Relaxed structures: 4H SiC(11-20) on P63mc ZnO(10-10)

1 cell of SiC(11-20) on 3 of ZnO(10-10), with [1-100] along [0001]; the film is strained by −2.3% and −3.6% in the plane and +1.2% along its normal. The learned potential PET-MAD placed the film on the substrate, for up to three pairs of terminations. DFT then relaxed up to 6 Å on each side of the interface, with the rest of the substrate held and the rest of the film rigid, and the same atoms of each slab alone.

The strained slab of 4H SiC(11-20) alone (48 C and 48 Si atoms), relaxed in r2SCAN+rVV10:
96
Lattice="0 5.2019 0 -9.6961 0 0 0 0 30.24" pbc="T T F"
C -8.978 3.84 6.485
C -4.129 3.825 6.485
C -6.579 0.437 6.565
C -1.731 2.026 6.565
Si -1.008 3.629 6.731
Si -5.856 4.036 6.731
Si -8.292 0.24 6.783
Si -3.444 2.223 6.783
C -4.144 1.2 8.126
Si -1.13 1.193 8.085
C -8.992 1.262 8.126
Si -5.978 1.27 8.084
Si -8.392 3.012 8.052
C -6.553 3.019 8.102
C -1.705 4.645 8.102
Si -3.544 4.653 8.053
Si -8.385 0.393 9.692
C -6.544 0.419 9.675
C -1.696 2.043 9.676
Si -3.538 2.07 9.692
C -8.972 3.836 9.663
C -4.124 3.828 9.664
Si -1.114 3.799 9.685
Si -5.962 3.865 9.685
C -8.98 1.239 11.237
Si -5.968 1.249 11.233
C -4.132 1.224 11.238
Si -1.12 1.214 11.233
Si -8.389 2.992 11.225
C -6.546 3.003 11.229
Si -3.541 4.673 11.225
C -1.698 4.661 11.23
Si -8.388 0.385 12.786
C -6.544 0.395 12.786
Si -3.539 2.078 12.787
C -1.695 2.067 12.788
C -8.976 3.833 12.787
Si -5.967 3.845 12.786
C -4.128 3.831 12.787
Si -1.119 3.821 12.787
C -8.976 1.232 14.342
Si -5.967 1.244 14.342
C -4.128 1.23 14.342
Si -1.119 1.22 14.343
Si -8.388 2.986 14.342
C -6.544 2.996 14.342
Si -3.539 4.679 14.342
C -1.695 4.668 14.343
Si -8.388 0.385 15.898
C -6.544 0.395 15.898
Si -3.539 2.078 15.898
C -1.695 2.067 15.899
C -8.976 3.833 15.898
Si -5.967 3.845 15.897
C -4.128 3.831 15.898
Si -1.119 3.821 15.899
C -8.976 1.232 17.454
Si -5.967 1.244 17.453
C -4.128 1.23 17.454
Si -1.119 1.22 17.454
Si -8.388 2.986 17.453
C -6.544 2.996 17.453
Si -3.539 4.679 17.454
C -1.695 4.668 17.454
Si -8.389 0.391 19.014
C -6.545 0.405 19.006
Si -3.54 2.072 19.013
C -1.696 2.058 19.008
C -8.979 3.839 19.001
C -4.13 3.826 19.001
Si -1.121 3.812 19.007
Si -5.969 3.852 19.006
Si -5.968 1.268 20.549
Si -8.386 2.995 20.544
Si -3.537 4.67 20.544
C -8.974 1.238 20.575
C -4.126 1.226 20.574
Si -1.119 1.196 20.551
C -6.543 3.025 20.565
C -1.694 4.641 20.567
C -6.556 0.425 22.125
C -1.706 2.037 22.128
C -4.144 3.801 22.113
C -8.992 3.864 22.114
Si -8.39 0.409 22.175
Si -3.542 2.054 22.172
Si -1.128 3.781 22.154
Si -5.976 3.883 22.153
Si -8.287 2.829 23.448
Si -3.438 4.833 23.449
Si -0.998 1.001 23.483
Si -5.846 1.459 23.48
C -8.984 1.244 23.732
C -4.135 1.216 23.729
C -6.577 3.05 23.664
C -1.729 4.61 23.668
